Relaxed structures from a DFT study of the Si-terminated fluorite CoSi2(111) / 8.2 B atoms per nm² / Si-terminated fluorite CoSi2(111) junction

They can include metastable forms and reference structures, such as a clean host or a free molecule. Learned potentials proposed many of the starting structures, and made any amorphous part.

The stack (B5Co40Si80), relaxed in r2SCAN under constraints:
125
Lattice="6.5102 0 0 -3.2551 9.3966 0 0 0 38" pbc="T T F"
Si 2.17 0 6.5
Si 5.425 1.879 6.5
Si 2.17 3.759 6.5
Si -1.085 5.638 6.5
Si 2.17 7.517 6.5
Co 0 0 7.267
Co 3.255 1.879 7.267
Co 0 3.759 7.267
Co 3.255 5.638 7.267
Co 0 7.517 7.267
Si 4.34 0 8.034
Si 1.085 1.879 8.034
Si 4.34 3.759 8.034
Si 1.085 5.638 8.034
Si -2.17 7.517 8.034
Si 0 0 9.569
Si 3.255 1.879 9.569
Si 0 3.759 9.569
Si 3.255 5.638 9.569
Si 0 7.517 9.569
Co 4.34 0 10.336
Co 1.085 1.879 10.336
Co 4.34 3.759 10.336
Co 1.085 5.638 10.336
Co -2.17 7.517 10.336
Si 2.17 0 11.103
Si 5.425 1.879 11.103
Si 2.17 3.759 11.103
Si -1.085 5.638 11.103
Si 2.17 7.517 11.103
Si 4.341 0.005 12.644
Si 1.086 1.885 12.644
Si 4.341 3.764 12.644
Si 1.086 5.643 12.644
Si -2.169 7.523 12.644
Co 2.171 0.006 13.407
Co 5.426 1.885 13.407
Co 2.171 3.765 13.407
Co -1.084 5.644 13.407
Co 2.171 7.523 13.407
Si -0.001 0.006 14.176
Si 3.255 1.885 14.176
Si -0.001 3.765 14.176
Si 3.255 5.644 14.176
Si -0.001 7.523 14.176
Si 2.167 0.006 15.683
Si 5.422 1.885 15.683
Si 2.167 3.764 15.683
Si -1.088 5.644 15.683
Si 2.167 7.523 15.683
Co 6.507 0.006 16.53
Co 3.252 1.886 16.53
Co -0.003 3.765 16.53
Co 3.252 5.644 16.53
Co -0.003 7.524 16.53
Si 4.337 0.007 17.233
Si 1.082 1.887 17.233
Si 4.337 3.766 17.233
Si 1.082 5.645 17.233
Si -2.173 7.525 17.233
B 6.504 0.006 18.44
B 3.25 1.885 18.44
B -0.006 3.765 18.44
B 3.25 5.644 18.44
B -0.006 7.524 18.44
Si 4.337 0.006 19.646
Si 1.082 1.885 19.646
Si 4.338 3.765 19.646
Si 1.082 5.644 19.646
Si -2.173 7.523 19.646
Co 3.252 1.885 20.35
Co 6.507 0.005 20.35
Co -0.003 3.764 20.35
Co 3.252 5.643 20.35
Co -0.003 7.523 20.35
Si 2.167 0.005 21.197
Si 5.422 1.884 21.197
Si 2.167 3.763 21.197
Si -1.088 5.642 21.197
Si 2.167 7.522 21.197
Si 0 0.004 22.704
Si 3.255 1.883 22.704
Si 0 3.763 22.704
Si 3.255 5.642 22.704
Si 0 7.521 22.704
Co 2.171 0.004 23.473
Co 5.427 1.883 23.473
Co 2.171 3.762 23.473
Co -1.084 5.642 23.473
Co 2.171 7.521 23.473
Si 4.342 0.003 24.235
Si 1.087 1.882 24.235
Si 4.342 3.762 24.235
Si 1.087 5.641 24.235
Si -2.168 7.52 24.235
Si 5.427 1.876 25.776
Si 2.172 3.755 25.776
Si -1.083 5.634 25.776
Si 2.172 7.514 25.776
Si -1.083 9.393 25.776
Co 1.087 1.876 26.543
Co 4.342 3.755 26.543
Co 1.087 5.634 26.543
Co -2.169 7.514 26.543
Co 1.087 9.393 26.543
Si 3.257 1.876 27.31
Si 0.002 3.755 27.31
Si 3.257 5.634 27.31
Si 0.002 7.514 27.31
Si -3.254 9.393 27.31
Si 1.087 1.876 28.845
Si 4.342 3.755 28.845
Si 1.087 5.634 28.845
Si -2.169 7.514 28.845
Si 1.087 9.393 28.845
Co 3.257 1.876 29.612
Co 0.002 3.755 29.612
Co 3.257 5.634 29.612
Co 0.002 7.514 29.612
Co -3.254 9.393 29.612
Si 5.427 1.876 30.379
Si 2.172 3.755 30.379
Si -1.083 5.634 30.379
Si 2.172 7.514 30.379
Si -1.083 9.393 30.379

The stack (B5Co41Si82), relaxed in r2SCAN under constraints:
128
Lattice="6.5102 0 0 -3.2551 9.3966 0 0 0 38" pbc="T T F"
Si 2.17 0 6.5
Si 5.425 1.879 6.5
Si 2.17 3.759 6.5
Si -1.085 5.638 6.5
Si 2.17 7.517 6.5
Co 0 0 7.267
Co 3.255 1.879 7.267
Co 0 3.759 7.267
Co 3.255 5.638 7.267
Co 0 7.517 7.267
Si 4.34 0 8.034
Si 1.085 1.879 8.034
Si 4.34 3.759 8.034
Si 1.085 5.638 8.034
Si -2.17 7.517 8.034
Si 0 0 9.569
Si 3.255 1.879 9.569
Si 0 3.759 9.569
Si 3.255 5.638 9.569
Si 0 7.517 9.569
Co 4.34 0 10.336
Co 1.085 1.879 10.336
Co 4.34 3.759 10.336
Co 1.085 5.638 10.336
Co -2.17 7.517 10.336
Si 2.17 0 11.103
Si 5.425 1.879 11.103
Si 2.17 3.759 11.103
Si -1.085 5.638 11.103
Si 2.17 7.517 11.103
Si 4.366 0.008 12.637
Si 1.089 1.903 12.641
Si 4.321 3.759 12.642
Si 1.08 5.627 12.637
Si -2.154 7.505 12.632
Co 2.183 0.013 13.37
Co 5.425 1.906 13.426
Co -1.09 5.61 13.422
Co 2.188 7.495 13.399
Co 2.164 3.776 13.459
Si 0.009 0.002 14.102
Si 0.001 7.52 14.108
Si 3.254 1.88 14.195
Si 3.261 5.635 14.242
Si 0.002 3.759 14.251
Si 2.187 0.004 15.627
Si 5.44 1.895 15.695
Si 2.141 3.764 15.732
Si -1.096 5.602 15.683
Si 2.175 7.508 15.657
Co 0.009 0.029 16.382
Co -0.009 7.494 16.393
Co 3.237 1.869 16.565
Co -0.002 3.802 16.703
Co 3.313 5.645 16.672
Si 4.343 0.003 17.112
Si 4.299 3.674 17.146
Si -2.171 7.579 17.145
Si 1.113 5.703 17.247
Si 1.138 1.846 17.334
B 3.247 1.57 18.552
B 0.608 3.361 18.618
B -0.864 4.258 18.607
B 4.103 5.068 18.632
B 2.672 6.036 18.584
Si -0.079 7.55 18.555
Si -3.186 9.327 18.571
Co 1.101 9.381 19.367
Si 2.164 3.612 19.879
Si 2.173 7.414 20.021
Si 5.429 1.842 20.143
Si -1.068 5.659 20.11
Si -1.182 9.383 20.061
Co 3.249 5.51 20.532
Co 3.238 1.815 20.633
Co -0.063 3.716 20.562
Co -0.021 7.501 20.751
Co 3.201 9.329 20.806
Si 1.084 1.857 21.544
Si 4.305 3.695 21.52
Si 1.107 5.555 21.51
Si -2.214 7.455 21.565
Si 1.037 9.355 21.684
Si -0.019 3.704 22.992
Si 3.237 5.573 22.994
Si 3.236 1.829 23.051
Si -0.018 7.457 23.089
Si 3.24 9.342 23.114
Co 1.072 1.845 23.805
Co 4.323 3.712 23.778
Co 1.073 5.563 23.775
Co -2.196 7.436 23.813
Co 1.059 9.348 23.866
Si 5.41 1.845 24.593
Si 2.161 3.712 24.591
Si -1.095 5.567 24.589
Si 2.144 7.444 24.595
Si -1.124 9.338 24.599
Si 1.067 1.823 26.123
Si 4.322 3.702 26.123
Si 1.067 5.582 26.123
Si -2.188 7.461 26.123
Si 1.067 9.34 26.123
Co 5.408 1.823 26.891
Co 2.152 3.702 26.891
Co -1.103 5.582 26.891
Co 2.152 7.461 26.891
Co -1.103 9.34 26.891
Si 3.237 1.823 27.658
Si -0.018 3.702 27.658
Si 3.237 5.582 27.658
Si -0.018 7.461 27.658
Si 3.237 9.34 27.658
Si 5.408 1.823 29.192
Si 2.152 3.702 29.192
Si -1.103 5.582 29.192
Si 2.152 7.461 29.192
Si -1.103 9.34 29.192
Co 3.237 1.823 29.959
Co -0.018 3.702 29.959
Co 3.237 5.582 29.959
Co -0.018 7.461 29.959
Co 3.237 9.34 29.959
Si 1.067 1.823 30.727
Si 4.322 3.702 30.727
Si 1.067 5.582 30.727
Si -2.188 7.461 30.727
Si 1.067 9.34 30.727

The stack (B5Co41Si82), relaxed in r2SCAN under constraints:
128
Lattice="6.5102 0 0 -3.2551 9.3966 0 0 0 38" pbc="T T F"
Si 2.17 0 6.5
Si 5.425 1.879 6.5
Si 2.17 3.759 6.5
Si -1.085 5.638 6.5
Si 2.17 7.517 6.5
Co 0 0 7.267
Co 3.255 1.879 7.267
Co 0 3.759 7.267
Co 3.255 5.638 7.267
Co 0 7.517 7.267
Si 4.34 0 8.034
Si 1.085 1.879 8.034
Si 4.34 3.759 8.034
Si 1.085 5.638 8.034
Si -2.17 7.517 8.034
Si 0 0 9.569
Si 3.255 1.879 9.569
Si 0 3.759 9.569
Si 3.255 5.638 9.569
Si 0 7.517 9.569
Co 4.34 0 10.336
Co 1.085 1.879 10.336
Co 4.34 3.759 10.336
Co 1.085 5.638 10.336
Co -2.17 7.517 10.336
Si 2.17 0 11.103
Si 5.425 1.879 11.103
Si 2.17 3.759 11.103
Si -1.085 5.638 11.103
Si 2.17 7.517 11.103
Si 4.36 0.005 12.637
Si 1.093 1.91 12.643
Si 4.333 3.769 12.641
Si 1.088 5.62 12.641
Si -2.15 7.496 12.638
Co 2.179 0.013 13.373
Co 5.422 1.911 13.412
Co -1.072 5.609 13.434
Co 2.186 7.489 13.393
Co 2.183 3.777 13.451
Si 0 0.006 14.09
Si 0 7.521 14.119
Si 3.252 1.884 14.199
Si 0.024 3.756 14.261
Si 3.281 5.632 14.254
Si 2.178 0.014 15.628
Si 2.171 7.508 15.643
Si 5.414 1.902 15.678
Si 2.19 3.789 15.739
Si -1.077 5.571 15.718
Co 6.501 0.008 16.358
Co -0.015 7.493 16.406
Co 3.219 1.892 16.57
Co 0.041 3.752 16.663
Co 3.306 5.635 16.659
Si 4.324 0.012 17.107
Si -2.202 7.582 17.165
Si 1.089 1.808 17.271
Si 1.147 5.734 17.324
Si 4.388 3.598 17.44
B -0.274 2.958 18.495
B 2.974 6.451 18.49
Si 3.229 9.381 18.545
B 3.159 1.682 18.563
Si -0.146 7.591 18.561
B 0.606 4.378 18.695
B 3.82 5.012 18.717
Co 4.256 0.021 19.365
Si 2.327 3.777 19.779
Si -0.974 5.606 19.868
Si 5.388 1.945 19.971
Si 2.152 7.479 20.009
Si 2.043 0.035 20.05
Co 3.215 1.891 20.619
Co 0.108 3.769 20.575
Co 3.344 5.653 20.6
Co 6.42 0.014 20.75
Co -0.022 7.539 20.758
Si 1.079 1.899 21.524
Si 4.39 3.759 21.485
Si 1.148 5.637 21.503
Si -2.183 7.529 21.546
Si 4.291 0.024 21.66
Si 3.257 1.908 23.014
Si 0.037 3.773 22.969
Si 3.286 5.642 22.979
Si 0.003 0.011 23.07
Si 0.004 7.514 23.073
Co 4.334 0.022 23.844
Co 1.099 1.902 23.793
Co 4.373 3.771 23.754
Co 1.115 5.637 23.775
Co -2.168 7.516 23.809
Si 2.162 0.013 24.581
Si 5.44 1.906 24.572
Si 2.2 3.772 24.563
Si -1.063 5.639 24.565
Si 2.174 7.52 24.575
Si 4.362 0.012 26.105
Si 1.107 1.891 26.105
Si 4.362 3.771 26.105
Si 1.107 5.65 26.105
Si -2.148 7.529 26.105
Co 2.192 0.012 26.873
Co 5.447 1.891 26.873
Co 2.192 3.771 26.873
Co -1.063 5.65 26.873
Co 2.192 7.529 26.873
Si 0.022 0.012 27.64
Si 3.277 1.891 27.64
Si 0.022 3.771 27.64
Si 3.277 5.65 27.64
Si 0.022 7.529 27.64
Si 2.192 0.012 29.174
Si 5.447 1.891 29.174
Si 2.192 3.771 29.174
Si -1.063 5.65 29.174
Si 2.192 7.529 29.174
Co 0.022 0.012 29.942
Co 3.277 1.891 29.942
Co 0.022 3.771 29.942
Co 3.277 5.65 29.942
Co 0.022 7.529 29.942
Si 4.362 0.012 30.709
Si 1.107 1.891 30.709
Si 4.362 3.771 30.709
Si 1.107 5.65 30.709
Si -2.148 7.529 30.709

The stack (B5Co41Si82), relaxed in r2SCAN under constraints:
128
Lattice="6.5102 0 0 -3.2551 9.3966 0 0 0 38" pbc="T T F"
Si 2.17 0 6.5
Si 5.425 1.879 6.5
Si 2.17 3.759 6.5
Si -1.085 5.638 6.5
Si 2.17 7.517 6.5
Co 0 0 7.267
Co 3.255 1.879 7.267
Co 0 3.759 7.267
Co 3.255 5.638 7.267
Co 0 7.517 7.267
Si 4.34 0 8.034
Si 1.085 1.879 8.034
Si 4.34 3.759 8.034
Si 1.085 5.638 8.034
Si -2.17 7.517 8.034
Si 0 0 9.569
Si 3.255 1.879 9.569
Si 0 3.759 9.569
Si 3.255 5.638 9.569
Si 0 7.517 9.569
Co 4.34 0 10.336
Co 1.085 1.879 10.336
Co 4.34 3.759 10.336
Co 1.085 5.638 10.336
Co -2.17 7.517 10.336
Si 2.17 0 11.103
Si 5.425 1.879 11.103
Si 2.17 3.759 11.103
Si -1.085 5.638 11.103
Si 2.17 7.517 11.103
Si 4.357 0.007 12.635
Si 1.093 1.902 12.642
Si 4.326 3.764 12.642
Si 1.077 5.628 12.637
Si -2.158 7.514 12.63
Co 2.181 0.012 13.385
Co 5.426 1.905 13.418
Co -1.095 5.63 13.418
Co 2.181 7.496 13.396
Co 2.168 3.774 13.459
Si 0.003 0 14.102
Si 0.006 7.522 14.133
Si 3.255 1.879 14.189
Si -0.007 3.769 14.226
Si 3.258 5.643 14.235
Si 2.172 -0.001 15.638
Si 5.428 1.895 15.684
Si 2.146 3.774 15.727
Si -1.101 5.638 15.673
Si 2.177 7.492 15.659
Co 6.488 0.008 16.377
Co 0.018 7.503 16.437
Co 3.247 1.867 16.565
Co -0.016 3.824 16.654
Co 3.309 5.654 16.681
Si 4.288 3.685 17.137
Si -2.139 7.573 17.144
Si 4.326 0.029 17.231
Si 1.085 1.864 17.158
Si 1.107 5.683 17.218
B 0.613 3.515 18.534
B 3.115 1.651 18.561
B -0.925 4.256 18.594
B 4.149 5.208 18.558
Si -0.02 7.676 18.602
Si 3.19 9.201 18.575
B 2.504 5.703 18.676
Co 0.977 1.685 19.382
Si 2.117 3.747 19.926
Si 5.277 1.736 20.045
Si 2.12 7.424 19.999
Si -1.091 5.629 20.135
Si -1.11 9.268 20.088
Co -0.105 3.662 20.523
Co 3.17 1.84 20.584
Co 3.238 5.547 20.568
Co -0.019 7.429 20.782
Co 3.199 9.303 20.819
Si 4.279 3.671 21.512
Si 1.073 5.517 21.535
Si 1.029 1.82 21.645
Si -2.236 7.437 21.58
Si 1.024 9.341 21.588
Si 3.197 1.801 23.032
Si -0.068 3.675 23.002
Si 3.203 5.55 23.013
Si -0.058 7.435 23.1
Si 3.189 9.304 23.121
Co 1.025 1.815 23.83
Co 4.285 3.678 23.777
Co 1.031 5.531 23.784
Co -2.239 7.408 23.828
Co 1.012 9.329 23.837
Si 5.36 1.81 24.602
Si 2.125 3.68 24.6
Si -1.137 5.54 24.598
Si 2.093 7.423 24.599
Si -1.16 9.308 24.602
Si 1.025 1.796 26.128
Si 4.28 3.675 26.128
Si 1.025 5.555 26.128
Si -2.23 7.434 26.128
Si 1.025 9.313 26.128
Co 5.365 1.796 26.895
Co 2.11 3.675 26.895
Co -1.145 5.555 26.895
Co 2.11 7.434 26.895
Co -1.145 9.313 26.895
Si 3.195 1.796 27.663
Si -0.06 3.675 27.663
Si 3.195 5.555 27.663
Si -0.06 7.434 27.663
Si 3.195 9.313 27.663
Si 5.365 1.796 29.197
Si 2.11 3.675 29.197
Si -1.145 5.555 29.197
Si 2.11 7.434 29.197
Si -1.145 9.313 29.197
Co 3.195 1.796 29.964
Co -0.06 3.675 29.964
Co 3.195 5.555 29.964
Co -0.06 7.434 29.964
Co 3.195 9.313 29.964
Si 1.025 1.796 30.731
Si 4.28 3.675 30.731
Si 1.025 5.555 30.731
Si -2.23 7.434 30.731
Si 1.025 9.313 30.731

The stack (B5Co41Si82), relaxed in r2SCAN under constraints:
128
Lattice="6.5102 0 0 -3.2551 9.3966 0 0 0 38" pbc="T T F"
Si 2.17 0 6.5
Si 5.425 1.879 6.5
Si 2.17 3.759 6.5
Si -1.085 5.638 6.5
Si 2.17 7.517 6.5
Co 0 0 7.267
Co 3.255 1.879 7.267
Co 0 3.759 7.267
Co 3.255 5.638 7.267
Co 0 7.517 7.267
Si 4.34 0 8.034
Si 1.085 1.879 8.034
Si 4.34 3.759 8.034
Si 1.085 5.638 8.034
Si -2.17 7.517 8.034
Si 0 0 9.569
Si 3.255 1.879 9.569
Si 0 3.759 9.569
Si 3.255 5.638 9.569
Si 0 7.517 9.569
Co 4.34 0 10.336
Co 1.085 1.879 10.336
Co 4.34 3.759 10.336
Co 1.085 5.638 10.336
Co -2.17 7.517 10.336
Si 2.17 0 11.103
Si 5.425 1.879 11.103
Si 2.17 3.759 11.103
Si -1.085 5.638 11.103
Si 2.17 7.517 11.103
Si 1.092 1.896 12.636
Si 4.351 3.77 12.641
Si 1.086 5.671 12.643
Si -2.167 7.523 12.636
Si 1.091 9.394 12.639
Co 5.435 1.878 13.408
Co 2.171 3.796 13.401
Co -1.086 5.656 13.413
Co 2.197 7.534 13.437
Co -1.094 9.395 13.4
Si 3.242 1.894 14.105
Si 0.008 0.009 14.236
Si 0.002 3.771 14.166
Si 3.263 5.652 14.232
Si 0.017 7.537 14.17
Si 5.427 1.891 15.653
Si 2.152 3.805 15.674
Si -1.076 5.658 15.67
Si 2.218 7.525 15.723
Si -1.112 9.383 15.669
Co 3.201 1.884 16.373
Co -0.01 3.796 16.515
Co 0.039 7.53 16.482
Co 3.299 5.655 16.638
Co 0.022 0.02 16.652
Si 4.364 3.715 17.094
Si 4.345 0.112 17.212
Si 0.984 1.986 17.308
Si 1.069 5.596 17.251
Si -2.065 7.493 17.322
B 6.073 0.74 18.485
B -0.286 3.636 18.527
Si 3.077 1.85 18.552
B 4.081 5.774 18.557
Si 0.242 7.681 18.624
B 2.496 5.338 18.668
B -2.799 8.731 18.721
Co 4.166 3.794 19.3
Si 5.357 1.887 19.944
Si 1.92 3.79 19.949
Si 2.22 7.519 19.949
Si -1.054 5.789 19.999
Si -1.094 9.375 20.001
Co 6.497 0.023 20.587
Co -0.159 3.807 20.57
Co 3.211 5.653 20.609
Co 3.176 1.935 20.744
Co 0.023 7.566 20.799
Si 4.335 0.065 21.543
Si 0.987 1.92 21.511
Si 1.057 5.642 21.533
Si -2.19 7.531 21.539
Si 4.261 3.805 21.624
Si 6.468 0.031 22.993
Si -0.068 3.795 23.001
Si 3.206 5.678 23.017
Si 3.195 1.907 23.063
Si -0.033 7.556 23.085
Co 4.306 0.041 23.808
Co 1.015 1.919 23.78
Co 4.28 3.801 23.825
Co 1.042 5.652 23.792
Co -2.226 7.554 23.791
Si 2.114 0.042 24.575
Si 5.372 1.922 24.581
Si 2.11 3.781 24.584
Si -1.132 5.678 24.579
Si 2.118 7.545 24.579
Si 4.293 0.046 26.111
Si 1.038 1.925 26.111
Si 4.293 3.804 26.111
Si 1.038 5.684 26.111
Si -2.217 7.563 26.111
Co 2.123 0.046 26.879
Co 5.378 1.925 26.879
Co 2.123 3.804 26.879
Co -1.132 5.684 26.879
Co 2.123 7.563 26.879
Si 6.463 0.046 27.646
Si 3.208 1.925 27.646
Si -0.047 3.804 27.646
Si 3.208 5.684 27.646
Si -0.047 7.563 27.646
Si 2.123 0.046 29.18
Si 5.378 1.925 29.18
Si 2.123 3.804 29.18
Si -1.132 5.684 29.18
Si 2.123 7.563 29.18
Co 6.463 0.046 29.948
Co 3.208 1.925 29.948
Co -0.047 3.804 29.948
Co 3.208 5.684 29.948
Co -0.047 7.563 29.948
Si 4.293 0.046 30.715
Si 1.038 1.925 30.715
Si 4.293 3.804 30.715
Si 1.038 5.684 30.715
Si -2.217 7.563 30.715

The stack (B5Co40Si80), relaxed in r2SCAN under constraints:
125
Lattice="6.5102 0 0 -3.2551 9.3966 0 0 0 38" pbc="T T F"
Si 2.17 0 6.5
Si 5.425 1.879 6.5
Si 2.17 3.759 6.5
Si -1.085 5.638 6.5
Si 2.17 7.517 6.5
Co 0 0 7.267
Co 3.255 1.879 7.267
Co 0 3.759 7.267
Co 3.255 5.638 7.267
Co 0 7.517 7.267
Si 4.34 0 8.034
Si 1.085 1.879 8.034
Si 4.34 3.759 8.034
Si 1.085 5.638 8.034
Si -2.17 7.517 8.034
Si 0 0 9.569
Si 3.255 1.879 9.569
Si 0 3.759 9.569
Si 3.255 5.638 9.569
Si 0 7.517 9.569
Co 4.34 0 10.336
Co 1.085 1.879 10.336
Co 4.34 3.759 10.336
Co 1.085 5.638 10.336
Co -2.17 7.517 10.336
Si 2.17 0 11.103
Si 5.425 1.879 11.103
Si 2.17 3.759 11.103
Si -1.085 5.638 11.103
Si 2.17 7.517 11.103
Si 1.098 1.885 12.638
Si 4.355 3.779 12.646
Si 1.09 5.642 12.647
Si -2.173 7.507 12.643
Si 1.081 9.394 12.645
Co 5.446 1.891 13.386
Co 2.179 3.767 13.406
Co -1.071 5.654 13.434
Co 2.173 7.515 13.415
Co -1.109 9.384 13.404
Si 3.263 1.872 14.104
Si 6.491 0.001 14.195
Si 0.011 3.768 14.188
Si 3.263 5.64 14.193
Si 0.007 7.535 14.205
Si 5.441 1.894 15.657
Si 2.197 3.74 15.684
Si -1.045 5.689 15.722
Si 2.167 7.511 15.698
Si -1.167 9.374 15.684
Co 3.278 1.8 16.375
Co 0.036 3.774 16.557
Co 3.283 5.624 16.555
Co 0.046 7.622 16.587
Co 3.129 9.391 16.58
Si 1.054 1.846 17.221
Si 4.371 3.745 17.21
Si 1.104 5.674 17.259
Si -2.17 7.54 17.267
B 1.17 9.264 17.517
Si 3.336 1.712 18.439
B 0.041 3.762 18.471
B 3.273 5.617 18.472
B 0.131 7.654 18.476
B 3.012 9.342 18.469
Si 1.086 1.818 19.714
Si 4.383 3.714 19.712
Si 1.119 5.6 19.677
Si -2.145 7.472 19.676
Si 1.136 9.289 19.723
Co 0.038 3.714 20.383
Co 3.289 5.577 20.385
Co 0.028 7.468 20.397
Co 3.268 9.342 20.398
Co 3.292 1.804 20.531
Si -1.05 5.594 21.249
Si 5.469 1.832 21.285
Si 2.198 3.71 21.265
Si 2.208 7.444 21.263
Si -1.081 9.321 21.277
Si 3.289 1.814 22.825
Si 0.037 3.702 22.76
Si 3.291 5.575 22.758
Si 0.033 7.457 22.763
Si -3.225 9.335 22.768
Co 2.203 3.705 23.544
Co -1.049 5.577 23.532
Co 2.205 7.453 23.536
Co 5.471 1.821 23.553
Co -1.059 9.324 23.552
Si 1.126 1.818 24.312
Si 4.378 3.701 24.308
Si 1.117 5.579 24.307
Si -2.138 7.445 24.309
Si 1.122 9.33 24.308
Si 5.461 1.806 25.849
Si 2.206 3.686 25.849
Si -1.049 5.565 25.849
Si 2.206 7.444 25.849
Si -1.049 9.324 25.849
Co 1.121 1.806 26.616
Co 4.376 3.686 26.616
Co 1.121 5.565 26.616
Co -2.134 7.444 26.616
Co 1.121 9.324 26.616
Si 3.291 1.806 27.384
Si 0.036 3.686 27.384
Si 3.291 5.565 27.384
Si 0.036 7.444 27.384
Si -3.219 9.324 27.384
Si 1.121 1.806 28.918
Si 4.376 3.686 28.918
Si 1.121 5.565 28.918
Si -2.134 7.444 28.918
Si 1.121 9.324 28.918
Co 3.291 1.806 29.685
Co 0.036 3.686 29.685
Co 3.291 5.565 29.685
Co 0.036 7.444 29.685
Co -3.219 9.324 29.685
Si 5.461 1.806 30.453
Si 2.206 3.686 30.453
Si -1.049 5.565 30.453
Si 2.206 7.444 30.453
Si -1.049 9.324 30.453

The stack (B5Co40Si80), relaxed in r2SCAN under constraints:
125
Lattice="6.5102 0 0 -3.2551 9.3966 0 0 0 38" pbc="T T F"
Si 2.17 0 6.5
Si 5.425 1.879 6.5
Si 2.17 3.759 6.5
Si -1.085 5.638 6.5
Si 2.17 7.517 6.5
Co 0 0 7.267
Co 3.255 1.879 7.267
Co 0 3.759 7.267
Co 3.255 5.638 7.267
Co 0 7.517 7.267
Si 4.34 0 8.034
Si 1.085 1.879 8.034
Si 4.34 3.759 8.034
Si 1.085 5.638 8.034
Si -2.17 7.517 8.034
Si 0 0 9.569
Si 3.255 1.879 9.569
Si 0 3.759 9.569
Si 3.255 5.638 9.569
Si 0 7.517 9.569
Co 4.34 0 10.336
Co 1.085 1.879 10.336
Co 4.34 3.759 10.336
Co 1.085 5.638 10.336
Co -2.17 7.517 10.336
Si 2.17 0 11.103
Si 5.425 1.879 11.103
Si 2.17 3.759 11.103
Si -1.085 5.638 11.103
Si 2.17 7.517 11.103
Si 4.337 0.013 12.644
Si 1.082 1.879 12.646
Si 4.343 3.757 12.644
Si 1.091 5.64 12.641
Si -2.168 7.524 12.645
Co 2.17 0.007 13.417
Co 5.426 1.883 13.421
Co 2.168 3.755 13.409
Co -1.074 5.638 13.4
Co 2.162 7.532 13.401
Si 3.254 5.646 14.129
Si 6.508 0.004 14.191
Si 3.256 1.885 14.195
Si 0.002 3.758 14.193
Si -0.004 7.522 14.186
Si 2.173 0.016 15.69
Si 5.426 1.867 15.705
Si 2.164 3.751 15.688
Si -1.076 5.629 15.668
Si 2.14 7.536 15.676
Co 3.257 5.658 16.422
Co 3.255 1.886 16.568
Co 0.004 3.749 16.571
Co -0.022 7.516 16.556
Co 3.249 9.391 16.557
Si 4.349 3.75 17.241
Si 1.051 5.646 17.24
Si -2.153 7.571 17.232
Si 1.085 1.864 17.277
Si 1.076 9.388 17.278
B 3.239 1.844 18.482
B 0.006 3.7 18.483
Si 3.301 5.751 18.515
B -0.272 7.515 18.484
B -3.16 9.205 18.478
B -2.118 7.597 19.439
Si 1.071 1.788 19.695
Si 4.336 3.718 19.744
Si 1.019 5.616 19.733
Si 1.052 9.319 19.686
Co 3.249 1.837 20.399
Co 0.001 3.687 20.397
Co -0.161 7.467 20.374
Co 3.268 9.235 20.367
Co 3.243 5.66 20.579
Si 5.432 1.77 21.231
Si 2.162 3.719 21.27
Si -1.104 5.565 21.296
Si 2.054 7.482 21.27
Si -1.122 9.345 21.256
Si 3.229 9.32 22.749
Si 3.229 1.818 22.761
Si -0.023 3.691 22.766
Si 3.229 5.585 22.85
Si -0.052 7.458 22.759
Co 5.406 1.804 23.52
Co 2.145 3.691 23.549
Co -1.116 9.34 23.54
Co -1.098 5.568 23.568
Co 2.113 7.471 23.55
Si 1.056 1.815 24.307
Si 4.321 3.678 24.308
Si 1.064 5.572 24.317
Si -2.207 7.459 24.309
Si 1.049 9.346 24.312
Si 5.393 1.806 25.851
Si 2.138 3.685 25.851
Si -1.118 5.565 25.851
Si 2.138 7.444 25.851
Si -1.117 9.323 25.851
Co 1.053 1.806 26.618
Co 4.308 3.685 26.618
Co 1.053 5.565 26.618
Co -2.203 7.444 26.618
Co 1.053 9.323 26.618
Si 3.223 1.806 27.386
Si -0.032 3.685 27.386
Si 3.223 5.565 27.386
Si -0.032 7.444 27.386
Si 3.223 9.323 27.386
Si 1.053 1.806 28.92
Si 4.308 3.685 28.92
Si 1.053 5.565 28.92
Si -2.203 7.444 28.92
Si 1.053 9.323 28.92
Co 3.223 1.806 29.687
Co -0.032 3.685 29.687
Co 3.223 5.565 29.687
Co -0.032 7.444 29.687
Co 3.223 9.323 29.687
Si 5.393 1.806 30.455
Si 2.138 3.685 30.455
Si -1.118 5.565 30.455
Si 2.138 7.444 30.455
Si -1.117 9.323 30.455
